Relaxed point defects in SSe3Be4 (Pmn21)

Each is one defect in a periodic cell, named by the atoms that it adds and removes. Nearby atoms may have rearranged, and its site needn't be the most stable one. Unless it was free, the lattice is the bulk crystal's, which may come from another functional.

One S vacancy (Be32S7Se24, charge +2), relaxed in r2SCAN:
63
Lattice="7.1751 6.2138 -5.9172 7.1751 -6.2138 -5.9172 -7.1751 6.2138 -5.9172" pbc="T T T"
Be 7.177 5.16 -15.643
Se 5.385 4.156 -14.8
Se 8.969 4.156 -14.801
Be 3.608 1.034 -12.677
Be 10.745 1.033 -12.677
Be 2.2 3.91 -12.735
Be 3.602 7.275 -12.713
Be 5.478 4.18 -12.567
Be 8.876 4.179 -12.568
Be 1.746 10.422 -12.567
Be 7.177 0.966 -12.515
Se 1.78 2.041 -11.829
Se 5.381 2.071 -11.843
Se 8.973 2.071 -11.843
Se 3.602 5.224 -11.83
S 7.177 5.173 -11.843
Se 1.82 8.283 -11.83
Be 7.177 -1.055 -9.661
Be 7.177 5.157 -9.72
Be 3.564 -0.935 -9.616
Be 10.79 -0.935 -9.615
Be -1.845 2.017 -9.586
Be 1.848 2.016 -9.585
Be 5.298 2.06 -9.621
Be 9.057 2.06 -9.621
Be 3.602 5.278 -9.582
Be -1.869 8.264 -9.583
Be 1.873 8.264 -9.583
Be 0.002 5.154 -9.084
Se 5.358 -2.074 -8.901
Se 8.997 -2.075 -8.902
Se 0.001 1.004 -8.887
S 3.589 1.048 -8.898
Se 7.177 1.035 -8.898
S 10.765 1.048 -8.897
Se -1.829 4.132 -8.868
Se 1.833 4.131 -8.868
Se 5.378 4.159 -8.881
Se 8.976 4.159 -8.881
Se 0.002 7.257 -8.868
S 3.589 7.261 -8.887
Be 4.978 -2.304 -6.817
Be 3.577 1.062 -6.796
Be 7.177 1.485 -6.815
Be 7.178 -5.286 -6.689
Be 5.433 4.209 -6.65
Be 0.002 0.941 -6.649
Be -1.745 4.158 -6.601
Be 1.749 4.158 -6.601
Se 5.399 -4.175 -5.912
Se 3.576 -0.988 -5.912
Se -1.789 2.047 -5.929
Se 1.794 2.048 -5.929
Se 5.358 2.07 -5.912
Se -3.582 5.207 -5.921
S 0.002 5.165 -5.892
Se 3.586 5.207 -5.921
S 7.177 5.171 -5.936
Be 3.577 -0.936 -3.664
Be -1.852 2.01 -3.707
Be 1.855 2.008 -3.707
Se 0.001 1.008 -2.979
S 3.591 1.047 -2.969

One S vacancy (Be32S7Se24, charge -2), loosely relaxed in r2SCAN:
63
Lattice="7.1751 6.2138 -5.9172 7.1751 -6.2138 -5.9172 -7.1751 6.2138 -5.9172" pbc="T T T"
Be 7.175 5.167 -15.625
Se 5.365 4.181 -14.795
Se 8.99 4.186 -14.801
S 3.601 7.291 -14.802
Be 3.541 1.115 -12.682
Be 10.801 1.076 -12.68
Be 1.061 4.231 -12.624
Be 8.98 4.19 -12.558
Be 3.561 7.264 -12.638
Be 1.727 10.302 -12.55
Be 7.178 1.013 -12.514
Be 5.39 4.208 -12.547
Se 1.714 2.14 -11.854
Se 5.353 2.091 -11.83
Se 9.003 2.079 -11.828
Se 3.507 5.204 -11.85
S 7.194 5.173 -11.844
Se 1.747 8.184 -11.815
Be 7.175 -1.004 -9.789
Be 0.062 5.386 -9.774
Be 7.189 5.159 -9.708
Be 3.586 -0.912 -9.623
Be 10.749 -0.921 -9.59
Be 5.364 2.017 -9.59
Be 8.998 2.017 -9.587
Be -1.846 2.098 -9.618
Be 1.85 2.094 -9.612
Be 3.594 5.277 -9.635
Be -1.854 8.27 -9.606
Be 1.868 8.276 -9.617
Se 5.372 -2.05 -8.98
Se 8.944 -2.035 -8.909
Se 0.002 1.031 -8.887
Se 7.178 0.991 -8.902
S 3.582 1.077 -8.888
Se 5.388 4.148 -8.878
Se -1.744 4.218 -8.917
Se 1.791 4.208 -8.896
Se 8.993 4.155 -8.888
S 3.605 7.273 -8.887
Se 0.009 7.351 -8.765
Be 5.882 -1.999 -6.8
Be 3.629 1.048 -6.728
Be -1.728 4.21 -6.689
Be 1.749 4.197 -6.674
Be 7.171 -5.293 -6.627
Be 0.009 0.956 -6.644
Be 5.48 4.072 -6.629
Se 5.429 -4.106 -5.95
Se 3.712 -1.023 -5.952
Se -1.783 2.081 -5.957
Se -3.615 5.234 -5.951
S 0.01 5.192 -5.979
Be 7.11 -0.099 -5.885
Se 5.466 1.923 -5.893
Se 1.803 2.073 -5.937
S 7.182 5.131 -5.922
Se 3.627 5.198 -5.926
Be 3.622 -0.936 -3.716
Be -1.857 2.055 -3.72
Be 1.853 2.075 -3.693
Se 0.001 1.016 -2.97
S 3.576 1.067 -2.97

One S vacancy (Be32S7Se24, charge -3, atomic moments summing to 0.6 μB), loosely relaxed in r2SCAN:
63
Lattice="7.1751 6.2138 -5.9172 7.1751 -6.2138 -5.9172 -7.1751 6.2138 -5.9172" pbc="T T T"
Be 7.176 5.185 -15.639
Se 5.375 4.2 -14.799
Se 8.979 4.199 -14.8
Be 3.574 1.1 -12.684
Be 10.778 1.102 -12.685
Be 1.467 4.203 -12.676
Be 7.178 1.018 -12.552
Be 5.419 4.226 -12.552
Be 8.937 4.228 -12.553
Be 3.541 7.295 -12.637
Be 1.751 10.342 -12.534
Se 1.775 2.102 -11.861
Se 3.567 5.211 -11.863
Se 5.373 2.103 -11.841
Se 8.983 2.107 -11.839
S 7.177 5.194 -11.842
Se 1.785 8.282 -11.827
Be 0.011 5.332 -11.742
Be 7.177 -0.987 -9.763
Be 7.175 5.175 -9.702
Be -0.001 5.312 -9.716
Be -1.858 8.291 -9.653
Be 1.86 8.29 -9.654
Be 3.59 -0.905 -9.609
Be 10.765 -0.903 -9.61
Be 5.379 2.026 -9.593
Be 8.974 2.028 -9.592
Be -1.864 2.104 -9.615
Be 1.868 2.105 -9.613
Be 3.572 5.277 -9.637
Se 5.371 -2.049 -8.961
Se 8.984 -2.049 -8.966
Se 0.002 1.047 -8.899
Se 7.176 1.003 -8.888
S 3.592 1.085 -8.888
S 10.762 1.087 -8.887
Se -1.789 4.196 -8.863
Se 1.791 4.197 -8.862
Se 5.376 4.17 -8.882
Se 8.975 4.172 -8.882
S 3.592 7.283 -8.895
Se 0.001 7.326 -8.815
Be 5.731 -2.012 -6.755
Be 0.003 0.97 -6.653
Be 3.633 1.082 -6.72
Be -1.745 4.197 -6.66
Be 1.747 4.2 -6.66
Be 7.178 -5.26 -6.624
Be 5.425 4.13 -6.616
S 0.001 5.2 -5.968
Se 5.406 -4.113 -5.946
Se 3.613 -1 -5.943
Se -1.78 2.071 -5.944
Se 1.783 2.076 -5.943
Se 5.386 2.071 -5.909
S 7.176 5.17 -5.929
Se -3.592 5.251 -5.932
Se 3.596 5.253 -5.931
Be 3.605 -0.936 -3.72
Be -1.867 2.064 -3.716
Be 1.87 2.063 -3.716
Se 0.001 1.035 -2.969
S 3.586 1.068 -2.976

One Se vacancy (Be32S8Se23, charge +2), relaxed in r2SCAN:
63
Lattice="7.1751 6.2138 -5.9172 7.1751 -6.2138 -5.9172 -7.1751 6.2138 -5.9172" pbc="T T T"
Be 7.178 4.696 -15.795
Se 5.377 4.191 -14.786
Se 8.978 4.191 -14.785
Be 3.61 1.046 -12.681
Be 10.744 1.044 -12.68
Be 3.576 7.254 -12.651
Be 7.177 0.947 -12.565
Be 1.729 4.191 -12.577
Be 1.763 10.365 -12.578
Be 5.43 4.172 -12.538
Be 8.923 4.171 -12.537
Se 1.801 2.061 -11.83
Se 5.393 2.063 -11.841
Se 8.962 2.062 -11.842
S 7.177 5.138 -11.813
Se 3.585 5.2 -11.838
Se 1.794 8.271 -11.835
Be -2.289 2.277 -9.752
Be 2.292 2.277 -9.753
Be 0.002 5.172 -9.759
Be 7.176 -1.054 -9.717
Be 7.177 5.137 -9.663
Be 3.604 -0.949 -9.64
Be 10.75 -0.949 -9.638
Be 5.362 2.037 -9.607
Be 8.993 2.038 -9.607
Be 3.596 5.287 -9.6
Be -1.856 8.242 -9.6
Be 1.86 8.242 -9.601
Se 5.375 -2.056 -8.885
Se 8.978 -2.056 -8.887
S 3.613 1.033 -8.872
Se 7.178 1.003 -8.877
S 10.741 1.033 -8.871
Se 5.369 4.147 -8.883
Se 8.985 4.147 -8.881
Se -1.776 4.155 -8.873
Se 1.78 4.155 -8.874
Se 0.002 7.221 -8.886
S -3.58 7.265 -8.88
S 3.584 7.267 -8.879
Be 5.45 -2.023 -6.658
Be 3.603 1.042 -6.734
Be 5.415 4.151 -6.662
Be 7.177 -5.282 -6.574
Be 7.177 0.948 -6.643
Be -1.718 4.19 -6.626
Be 1.723 4.19 -6.627
Be 0.002 0.94 -6.033
Se 5.378 -4.153 -5.913
Se 3.595 -1.012 -5.923
S 7.178 -1.048 -5.942
Se -1.802 2.069 -5.928
Se 1.806 2.069 -5.927
Se 5.385 2.058 -5.916
S 7.177 5.13 -5.942
Se -3.581 5.201 -5.936
S 0.003 5.171 -5.929
Se 3.585 5.2 -5.934
Be 3.582 -0.928 -3.684
Be -1.87 2.051 -3.656
Be 1.874 2.05 -3.656
Se 0.002 1.012 -2.928

One Se vacancy (Be32S8Se23, charge -2), loosely relaxed in r2SCAN:
63
Lattice="7.1751 6.2138 -5.9172 7.1751 -6.2138 -5.9172 -7.1751 6.2138 -5.9172" pbc="T T T"
Be 7.183 5.219 -15.641
Se 5.381 4.199 -14.799
Se 8.972 4.181 -14.81
Be 10.848 1.094 -12.671
Be 3.583 7.197 -12.655
Be 7.087 0.974 -12.557
Be 8.901 4.195 -12.569
Be 1.737 10.356 -12.551
Be 5.385 4.215 -12.527
Se 5.204 2.068 -11.864
Se 8.958 2.079 -11.851
S 7.175 5.172 -11.858
S 0.061 11.427 -11.866
Se 3.558 5.162 -11.825
Se 1.787 8.257 -11.841
Be 1.94 2.345 -11.649
Be 7.221 -1.062 -9.7
Be -0.023 5.209 -9.747
Be 7.175 5.174 -9.736
Be 10.714 -0.957 -9.591
Be 3.582 -0.883 -9.601
Be -1.824 2.049 -9.626
Be 9.028 2.039 -9.602
Be 5.28 2.054 -9.619
Be 1.858 2.214 -9.611
Be 3.595 5.308 -9.641
Be -1.859 8.305 -9.613
Be 1.853 8.273 -9.602
Se 8.971 -2.062 -8.888
Se 5.372 -2.019 -8.886
Se 7.162 1.031 -8.89
Se 0.023 1.057 -8.878
S 3.567 1.096 -8.864
S 10.769 1.061 -8.893
Se -1.809 4.171 -8.884
Se 5.382 4.179 -8.887
Se 8.972 4.157 -8.889
Se -0.024 7.276 -8.869
S 3.604 7.306 -8.881
Se 1.79 4.275 -8.819
Be -3.962 7.217 -6.931
Be 7.616 -5.261 -6.765
Be 3.59 1.085 -6.765
Be -0.012 0.966 -6.66
Be -1.752 4.208 -6.655
Be 5.469 4.232 -6.657
Be 5.491 -1.996 -6.613
Be 7.152 0.906 -6.619
Be 1.732 4.261 -6.639
Se 1.781 2.105 -5.978
Se 5.561 -4.137 -5.946
Se 3.572 -1 -5.945
S 7.123 -1.007 -5.883
Se -1.808 2.087 -5.93
Se 5.389 2.116 -5.931
Se -3.628 5.231 -5.939
S -0.029 5.206 -5.922
Se 3.619 5.257 -5.921
Be 1.855 2.126 -3.761
Be 3.584 -0.942 -3.721
Be -1.851 2.082 -3.688
S 3.572 1.055 -3.072
Se 0.025 1.03 -3.032

One Se vacancy (Be32S8Se23, charge +1, atomic moments summing to 0.3 μB), relaxed in r2SCAN:
63
Lattice="7.1751 6.2138 -5.9172 7.1751 -6.2138 -5.9172 -7.1751 6.2138 -5.9172" pbc="T T T"
Be 7.177 5.035 -15.691
Se 5.389 4.2 -14.794
Se 8.965 4.201 -14.793
S 3.589 7.252 -14.793
Be 3.6 1.05 -12.673
Be 10.754 1.048 -12.673
Be 3.577 7.255 -12.662
Be 7.177 0.95 -12.564
Be 1.73 4.178 -12.562
Be 5.431 4.176 -12.554
Be 8.924 4.176 -12.553
Be 1.746 10.381 -12.563
Se 1.788 2.052 -11.828
Se 5.389 2.066 -11.838
Se 8.966 2.065 -11.839
Se 3.584 5.2 -11.833
S 7.177 5.154 -11.836
Se 1.792 8.276 -11.834
Be 7.177 -1.059 -9.71
Be -2.027 2.117 -9.665
Be 2.032 2.117 -9.666
Be 0.002 5.159 -9.732
Be 7.177 5.152 -9.686
Be 3.599 -0.948 -9.615
Be 10.755 -0.948 -9.613
Be 5.333 2.042 -9.602
Be 9.021 2.043 -9.603
Be 3.582 5.267 -9.595
Be -1.848 8.263 -9.597
Be 1.853 8.264 -9.598
Se 5.376 -2.066 -8.879
Se 8.977 -2.066 -8.88
S 3.591 1.037 -8.876
Se 7.177 1.005 -8.88
Se -1.774 4.128 -8.873
Se 1.778 4.128 -8.874
Se 5.371 4.153 -8.88
Se 8.983 4.153 -8.879
Se 0.003 7.222 -8.887
S -3.574 7.263 -8.88
S 3.578 7.264 -8.88
Be 3.602 1.042 -6.745
Be 7.177 -5.278 -6.613
Be 5.45 -2.036 -6.644
Be 7.177 0.949 -6.641
Be -1.719 4.184 -6.635
Be 1.723 4.184 -6.636
Be 5.433 4.167 -6.647
Be 0.002 0.937 -6.33
Se 5.392 -4.162 -5.911
Se 3.596 -1.014 -5.917
S 7.177 -1.047 -5.93
Se -1.789 2.058 -5.942
Se 1.793 2.058 -5.942
Se 5.386 2.063 -5.915
Se -3.579 5.2 -5.926
S 0.002 5.171 -5.923
Se 3.583 5.2 -5.924
S 7.177 5.16 -5.921
Be 3.597 -0.948 -3.679
Be -1.862 2.037 -3.671
Be 1.866 2.036 -3.671
Se 0.002 1.011 -2.945

One Se vacancy (Be32S8Se23, charge -3, atomic moments summing to 0.6 μB), relaxed in r2SCAN:
63
Lattice="7.1751 6.2138 -5.9172 7.1751 -6.2138 -5.9172 -7.1751 6.2138 -5.9172" pbc="T T T"
Be 7.166 5.225 -15.645
Se 5.378 4.191 -14.804
Se 8.974 4.191 -14.817
Be 3.373 1.113 -12.765
Be 10.803 1.103 -12.669
Be 7.147 0.994 -12.553
Be 8.902 4.203 -12.571
Be 3.601 7.218 -12.648
Be 5.409 4.215 -12.528
Be 1.736 10.415 -12.544
Se 5.347 2.075 -11.867
S 7.187 5.183 -11.855
Se 8.971 2.089 -11.837
Se 3.602 5.202 -11.835
Se 1.789 8.286 -11.843
Be 1.827 2.01 -11.713
Be -0.011 5.197 -9.764
Be 7.234 -1.067 -9.705
Be 1.87 2.152 -9.68
Be 7.164 5.192 -9.732
Be 3.593 5.303 -9.661
Be 10.704 -0.963 -9.593
Be 3.598 -0.876 -9.611
Be -1.836 2.046 -9.631
Be 5.297 2.05 -9.636
Be 9.032 2.054 -9.587
Be -1.858 8.292 -9.614
Be 1.856 8.279 -9.608
Se 8.972 -2.059 -8.874
Se 5.377 -2.023 -8.885
Se 7.171 1.03 -8.886
Se 0.01 1.054 -8.866
S 3.588 1.088 -8.858
S 10.767 1.063 -8.889
Se -1.804 4.173 -8.884
Se 1.794 4.228 -8.863
Se 5.379 4.174 -8.89
Se 8.973 4.182 -8.886
Se -0.006 7.268 -8.879
S 3.593 7.303 -8.888
Be 3.597 1.082 -6.767
Be 7.411 -5.22 -6.711
Be -0.017 0.971 -6.658
Be 1.731 4.236 -6.666
Be 5.458 4.226 -6.655
Be 5.479 -1.996 -6.612
Be 7.152 0.913 -6.617
Be -1.751 4.227 -6.647
Se 1.785 2.096 -5.96
Se 5.44 -4.132 -5.948
Se 3.565 -0.994 -5.937
S 7.111 -0.997 -5.894
Se -1.802 2.111 -5.935
Se 5.389 2.118 -5.931
S -0.009 5.209 -5.931
S 7.189 5.204 -5.943
Se -3.602 5.26 -5.937
Se 3.598 5.25 -5.931
Be 3.597 -0.915 -3.706
Be -1.854 2.075 -3.699
Be 1.854 2.113 -3.709
Se -0.009 1.033 -3.024
S 3.596 1.067 -3.04

One interstitial S atom (Be32S9Se24, charge -2), loosely relaxed in r2SCAN:
65
Lattice="7.1751 6.2138 -5.9172 7.1751 -6.2138 -5.9172 -7.1751 6.2138 -5.9172" pbc="T T T"
Be 7.374 5.3 -15.512
Se 5.392 4.16 -14.816
Se 8.811 3.563 -14.733
Be 10.752 1.014 -12.671
Be 3.603 1.082 -12.675
Be 8.879 4.073 -12.652
Be 3.558 7.253 -12.655
Be 7.194 0.898 -12.578
Be 1.74 4.153 -12.563
Be 5.485 4.192 -12.612
Be 1.743 10.407 -12.499
Se 5.464 2.093 -11.884
S 7.194 5.198 -11.873
Se 8.965 1.998 -11.792
Se 1.821 2.074 -11.821
Se 3.604 5.175 -11.841
Se 1.779 8.228 -11.817
S 0.039 11.416 -11.787
Be 7.149 -1.073 -9.713
Be 5.678 2.248 -9.658
Be -0.055 4.988 -9.721
Be 7.228 5.275 -9.741
Be 10.764 -0.965 -9.591
Be 3.658 -0.615 -9.58
Be 2.164 1.927 -9.573
Be 9.003 2.03 -9.582
Be -2.186 2.12 -9.608
Be 3.618 5.177 -9.59
Be 1.795 7.89 -9.585
Be -1.834 8.255 -9.578
S 1.881 0.041 -8.99
Se 8.96 -2.062 -8.891
Se 5.314 -2.015 -8.882
Se 7.26 0.985 -8.865
S 10.607 1.013 -8.856
S 4.113 1.38 -8.9
Se 1.806 4.057 -8.885
Se -1.931 4.176 -8.894
Se 8.966 4.183 -8.87
Se 5.508 4.271 -8.867
Se -0.09 6.996 -8.888
S 3.609 7.122 -8.871
Se -0.553 1.176 -8.823
Be 3.654 1.106 -6.851
Be 5.396 -2.033 -6.659
Be -0.112 0.985 -6.727
Be 1.737 4.137 -6.654
Be 7.186 -5.246 -6.583
Be 7.184 0.927 -6.626
Be -1.776 4.174 -6.647
Be 5.516 4.197 -6.607
Se 3.556 -0.982 -5.972
Se 1.781 2.04 -5.972
Se 5.329 -4.138 -5.933
S 7.161 -1.091 -5.937
Se -1.858 2.087 -5.86
Se 5.432 2.078 -5.886
S -0.009 5.128 -5.929
Se -3.568 5.248 -5.909
Se 3.603 5.171 -5.919
Be 3.545 -0.875 -3.719
Be -1.923 2.068 -3.653
Be 1.849 2.073 -3.726
S 3.563 1.091 -2.98
Se 0.006 1.095 -2.946

One interstitial S atom (Be32S9Se24, charge -1, atomic moments summing to 0.7 μB), loosely relaxed in r2SCAN:
65
Lattice="7.1751 6.2138 -5.9172 7.1751 -6.2138 -5.9172 -7.1751 6.2138 -5.9172" pbc="T T T"
Be 7.327 5.109 -15.607
Se 8.999 3.756 -14.782
Se 5.402 4.088 -14.827
Be 10.776 1.02 -12.656
Be 3.609 1.067 -12.688
Be 3.581 7.275 -12.668
Be 7.2 0.912 -12.577
Be 8.915 4.121 -12.607
Be 1.762 4.195 -12.598
Be 5.491 4.176 -12.602
Be 1.741 10.394 -12.538
Se 1.847 2.119 -11.884
Se 5.449 2.07 -11.879
Se 3.625 5.2 -11.858
Se 8.976 2.025 -11.826
S 7.204 5.166 -11.833
Se 1.787 8.243 -11.834
S 0.014 11.385 -11.829
Be 7.158 -1.069 -9.717
Be 2.25 2.057 -9.689
Be 5.592 2.143 -9.652
Be -0.015 5.063 -9.731
Be 7.216 5.218 -9.709
Be 10.785 -0.958 -9.601
Be 8.993 2.044 -9.611
Be -2.104 2.156 -9.629
Be 3.625 5.207 -9.605
Be 1.868 8 -9.604
Be -1.837 8.213 -9.599
Be 3.41 -0.83 -9.547
S 1.552 0.307 -9.102
Se 8.978 -2.056 -8.911
Se 5.335 -2.02 -8.869
Se 7.254 0.987 -8.874
S 10.628 1.051 -8.888
S 4.013 1.217 -8.883
Se 1.811 4.087 -8.894
Se -1.867 4.198 -8.873
Se 5.462 4.2 -8.881
Se 8.977 4.163 -8.877
Se -0.019 7.09 -8.891
S 3.63 7.151 -8.855
Se -0.746 0.963 -8.572
Be 3.643 1.096 -6.811
Be 5.432 -2.029 -6.657
Be 1.738 4.148 -6.653
Be 7.214 -5.254 -6.592
Be 7.19 0.931 -6.638
Be -1.771 4.196 -6.613
Be 5.482 4.173 -6.636
Be -0.107 0.986 -6.541
Se 3.575 -0.988 -5.961
Se 1.785 2.049 -5.957
Se 5.38 -4.141 -5.917
S 7.184 -1.071 -5.939
Se 5.424 2.061 -5.904
S 0.002 5.146 -5.931
Se -3.607 5.239 -5.894
Se 3.605 5.177 -5.922
Se -1.868 2.122 -5.803
Be 3.559 -0.902 -3.709
Be 1.863 2.06 -3.711
Be -1.889 2.076 -3.606
S 3.576 1.059 -2.985
Se 0.018 1.058 -2.939

One interstitial Se atom (Be32S8Se25, charge -2), loosely relaxed in r2SCAN:
65
Lattice="7.1751 6.2138 -5.9172 7.1751 -6.2138 -5.9172 -7.1751 6.2138 -5.9172" pbc="T T T"
Be 7.104 5.051 -15.666
Se 8.998 4.16 -14.802
S 3.62 7.314 -14.79
Se 5.317 4.116 -14.712
Be 10.823 1.066 -12.658
Be 3.659 7.42 -12.656
Be 8.91 4.122 -12.564
Be 1.729 4.637 -12.55
Be 7.184 0.957 -12.528
Be 5.398 4.157 -12.507
Be 1.348 10.443 -12.511
Se 5.348 2.026 -11.827
Se 8.993 2.045 -11.825
Se 1.799 2.75 -11.778
S 7.193 5.103 -11.809
Se 3.661 5.407 -11.811
Se 1.811 8.346 -11.826
Be 3.694 -0.985 -9.674
Be 7.212 -1.023 -9.687
Be 1.846 2.122 -9.682
Be 0.029 5.218 -9.696
Be 7.181 5.154 -9.653
Be 10.777 -0.91 -9.566
Be -1.784 2.034 -9.597
Be 5.282 2.031 -9.612
Be 9.033 2.064 -9.584
Be 3.594 5.323 -9.58
Be -1.904 8.227 -9.575
Be 1.878 8.289 -9.594
Se 8.996 -1.979 -8.855
Se 0.034 0.965 -8.899
S 3.565 1.023 -8.914
Se 7.166 1.052 -8.865
Se -1.709 4.134 -8.879
Se 5.328 4.138 -8.881
Se 0.006 7.27 -8.853
S 3.63 7.307 -8.865
Se 5.453 -2.064 -8.802
Se 8.952 4.137 -8.832
Se 1.818 4.223 -8.819
S -3.58 7.208 -8.827
Be 3.52 0.925 -6.78
Be 0.064 0.854 -6.651
Be -3.522 6.903 -6.687
Be 7.465 -4.847 -6.635
Be 5.475 -2.035 -6.587
Be 7.132 1.074 -6.612
Be -1.334 4.04 -6.649
Be 5.132 3.96 -6.64
Be 1.801 4.191 -6.61
Se -5.417 6.215 -5.982
Se 5.46 -4.158 -5.905
Se 3.558 -1.095 -5.879
S 7.106 -0.85 -5.893
Se 5.221 1.92 -5.909
Se -1.629 2.002 -5.915
Se 1.812 2.038 -5.899
Se -2.988 4.932 -5.854
S 0.183 5.193 -5.888
Se 3.547 5.233 -5.883
S 6.701 4.681 -5.791
Be -1.78 2.066 -3.674
Be 3.594 -0.984 -3.608
Be 1.885 2.044 -3.625
Se 0.032 1.043 -2.934

One interstitial Se atom (Be32S8Se25, charge -1, atomic moments summing to 0.7 μB), loosely relaxed in r2SCAN:
65
Lattice="7.1751 6.2138 -5.9172 7.1751 -6.2138 -5.9172 -7.1751 6.2138 -5.9172" pbc="T T T"
Be 7.15 5.049 -15.576
Se 9.024 4.146 -14.763
S 3.63 7.302 -14.798
Se 5.322 4.121 -14.682
Be 10.816 1.074 -12.664
Be 3.701 7.334 -12.672
Be 3.48 0.951 -12.582
Be 1.811 4.536 -12.588
Be 7.192 0.961 -12.539
Be 8.921 4.135 -12.533
Be 5.448 4.15 -12.484
Be 1.71 10.338 -12.515
Se 5.382 2.032 -11.815
Se 8.994 2.044 -11.823
Se 1.924 2.572 -11.839
S 7.21 5.147 -11.796
S -0.004 5.264 -11.825
Se 3.704 5.34 -11.8
Se 1.889 8.212 -11.826
S -0.277 10.501 -11.54
Be 7.206 -1.003 -9.699
Be 0.033 5.213 -9.7
Be 3.65 -0.962 -9.648
Be 10.802 -0.91 -9.575
Be 5.314 2.04 -9.599
Be -1.798 2.058 -9.584
Be 1.852 2.105 -9.64
Be 9.047 2.055 -9.584
Be 7.199 5.174 -9.647
Be 3.615 5.316 -9.572
Be -1.906 8.24 -9.564
Be 1.888 8.266 -9.593
Se 9.001 -1.973 -8.885
Se 0.016 0.992 -8.874
S 3.567 1.041 -8.919
Se -1.733 4.169 -8.884
Se 5.369 4.155 -8.863
Se 0.005 7.266 -8.865
S 3.631 7.299 -8.861
Se 5.43 -2.028 -8.838
Se 7.182 1.052 -8.849
Se 8.977 4.14 -8.837
Se 1.824 4.21 -8.843
S -3.624 7.243 -8.818
Be 3.505 0.946 -6.788
Be 7.324 -4.765 -6.741
Be -1.485 4.137 -6.651
Be 5.456 -1.999 -6.612
Be 0.04 0.918 -6.634
Be 7.163 1.009 -6.604
Be 5.238 3.997 -6.649
Be 1.794 4.206 -6.62
Se 5.421 -4.104 -5.904
Se 3.562 -1.062 -5.88
Se 5.235 1.896 -5.916
Se -1.68 2.07 -5.922
Se 1.809 2.07 -5.918
Se -3.228 5.053 -5.91
S 0.126 5.198 -5.903
Se 3.602 5.233 -5.896
Se -5.874 6.149 -5.92
Be -1.822 2.096 -3.694
Be 1.879 2.079 -3.672
Be 3.59 -0.951 -3.621
Se 0.01 1.092 -2.995

S in place of one Be atom (Be31S9Se24, charge -2), loosely relaxed in r2SCAN:
64
Lattice="7.1751 6.2138 -5.9172 7.1751 -6.2138 -5.9172 -7.1751 6.2138 -5.9172" pbc="T T T"
Be 7.159 5.262 -15.614
Se 5.322 4.166 -14.827
Se 8.936 4.203 -14.76
S 3.599 7.302 -14.778
Be 3.485 0.975 -12.68
Be 10.814 1.069 -12.672
Be 5.153 3.997 -12.641
Be 3.638 7.348 -12.633
Be 1.696 10.392 -12.557
Be 7.198 0.956 -12.52
Be 1.717 4.218 -12.536
Be 8.883 4.373 -12.512
Se 5.259 1.884 -11.827
Se 9.055 2.022 -11.841
Se 1.78 2.098 -11.831
S 0.017 5.201 -11.815
Se 3.54 5.241 -11.823
Se 1.782 8.295 -11.825
S 6.876 4.208 -11.706
Be 7.296 5.292 -9.846
Be 7.161 -1.008 -9.705
Be 0 5.196 -9.676
Be 3.549 -0.902 -9.56
Be 10.741 -0.891 -9.596
Be 1.784 2.043 -9.577
Be -1.808 2.056 -9.595
Be 5.271 2.083 -9.572
Be 9.059 2.06 -9.621
Be 3.586 5.289 -9.572
Be -1.876 8.272 -9.601
Be 1.851 8.302 -9.572
Se 5.366 -2.005 -8.876
Se -0.023 1.055 -8.901
Se 7.17 1.063 -8.881
Se -1.789 4.185 -8.854
Se 1.791 4.188 -8.86
Se 8.983 4.179 -8.883
Se -0.007 7.27 -8.851
S 3.582 7.296 -8.88
Se 8.957 -1.992 -8.848
S 3.558 1.086 -8.843
Se 5.368 4.202 -8.842
Be 3.618 1.104 -6.698
Be 7.165 -5.222 -6.622
Be 5.496 -2.01 -6.643
Be 7.197 0.97 -6.634
Be -1.769 4.156 -6.597
Be 1.755 4.224 -6.619
Be 5.436 4.198 -6.634
Se 5.4 -4.105 -5.92
Se 3.718 -0.992 -5.905
S 0.635 -0.141 -5.876
Se -1.806 2.121 -5.894
Se 5.44 2.085 -5.915
Se -3.653 5.185 -5.89
S -0.006 5.183 -5.907
S 7.165 5.194 -5.923
Se 3.616 5.252 -5.914
Se 1.948 2.212 -5.845
Be 3.611 -0.935 -3.683
Be -1.878 2.099 -3.727
Be 1.868 2.111 -3.674
S 3.572 1.055 -2.956
Se -0.01 1.101 -2.909

S in place of one Be atom (Be31S9Se24, charge -4), loosely relaxed in r2SCAN:
64
Lattice="7.1751 6.2138 -5.9172 7.1751 -6.2138 -5.9172 -7.1751 6.2138 -5.9172" pbc="T T T"
Be 7.176 5.394 -14.767
S 3.629 7.27 -14.784
Se 5.358 4.12 -14.744
Se 8.994 4.119 -14.744
Be 3.58 0.984 -12.725
Be 10.768 0.983 -12.724
Be 1.817 4.26 -12.618
Be 3.605 7.362 -12.626
Be 1.7 10.349 -12.557
Be 7.174 0.878 -12.49
Be 5.818 4.811 -12.547
Be 8.532 4.821 -12.548
Se 1.922 2.185 -11.972
Se 5.314 1.808 -11.847
Se 9.034 1.805 -11.846
Se 3.668 5.288 -11.841
Se 1.748 8.25 -11.819
S 7.179 4.052 -11.259
Se -0.001 1.124 -9.783
Be 7.174 -1.019 -9.737
Be 5.285 1.996 -9.672
Be 9.063 1.994 -9.672
Be -1.934 2.132 -9.72
Be 1.931 2.134 -9.719
Be 0 5.182 -9.728
Be 3.529 -0.927 -9.596
Be 10.821 -0.928 -9.598
Be 7.173 5.073 -9.552
Be 3.599 5.289 -9.618
Be -1.846 8.254 -9.581
Be 1.845 8.253 -9.579
Se 5.369 -2.005 -8.911
Se 8.98 -2.003 -8.912
Se 7.173 1.028 -8.875
S 3.545 1.059 -8.867
Se -1.796 4.196 -8.894
Se 1.798 4.198 -8.893
Se -0.001 7.215 -8.858
S 3.593 7.259 -8.913
Se 5.276 4.092 -8.82
Se 9.073 4.092 -8.826
S -0.004 0.061 -7.055
Be 5.353 -1.953 -6.701
Be 3.568 1.149 -6.709
Be 7.176 0.937 -6.641
Be 5.477 4.132 -6.635
Be -1.81 4.212 -6.606
Be 1.808 4.212 -6.605
Be 7.175 -5.256 -6.099
Se 5.252 -4.029 -6.055
S 7.176 5.078 -6.092
S 7.174 -1.055 -5.947
Se 3.504 -0.923 -5.92
Se 5.426 2.032 -5.904
Se -1.906 2.22 -5.9
Se 1.905 2.22 -5.899
S -0.001 5.109 -5.931
Se -3.693 5.204 -5.907
Se 3.694 5.202 -5.909
Be 3.578 -0.924 -3.698
Be -1.84 2.055 -3.749
Be 1.837 2.057 -3.748
Se -0.001 1.008 -3.04
S 3.582 1.048 -2.998
